Relaxed crystal structures

Ta4VC5 (I4/m), relaxed in r2SCAN:
{"group": "I4/m", "cell": {"a": 6.993, "c": 4.427}, "sites": [["V", "2a", 0, 0, 0], ["Ta", "8h", 0.2014, 0.3957, 0], ["C", "2b", 0, 0, 0.5], ["C", "8h", 0.2983, 0.0994, 0]]}

Ta2NbC3 (P63/mmc), relaxed in r2SCAN:
{"group": "P6_3/mmc", "cell": {"a": 3.156, "c": 15.772}, "sites": [["Nb", "2a", 0, 0, 0], ["Ta", "4f", "1/3", "2/3", 0.6604], ["C", "4f", "1/3", "2/3", 0.0839], ["C", "2b", 0, 0, 0.25]]}

Ta4NbC4H (I4/m), relaxed in r2SCAN:
{"group": "I4/m", "cell": {"a": 7.022, "c": 4.447}, "sites": [["Nb", "2a", 0, 0, 0], ["Ta", "8h", 0.192, 0.3935, 0], ["H", "2b", 0, 0, 0.5], ["C", "8h", 0.3028, 0.1, 0]]}

Ta4NbC5 (R-3m), relaxed in r2SCAN:
{"group": "R-3m", "cell": {"a": 3.16, "c": 38.638}, "sites": [["Nb", "3a", 0, 0, 0], ["Ta", "6c", 0, 0, 0.1998], ["Ta", "6c", 0, 0, 0.3999], ["C", "6c", 0, 0, 0.1001], ["C", "6c", 0, 0, 0.2994], ["C", "3b", 0, 0, 0.5]]}
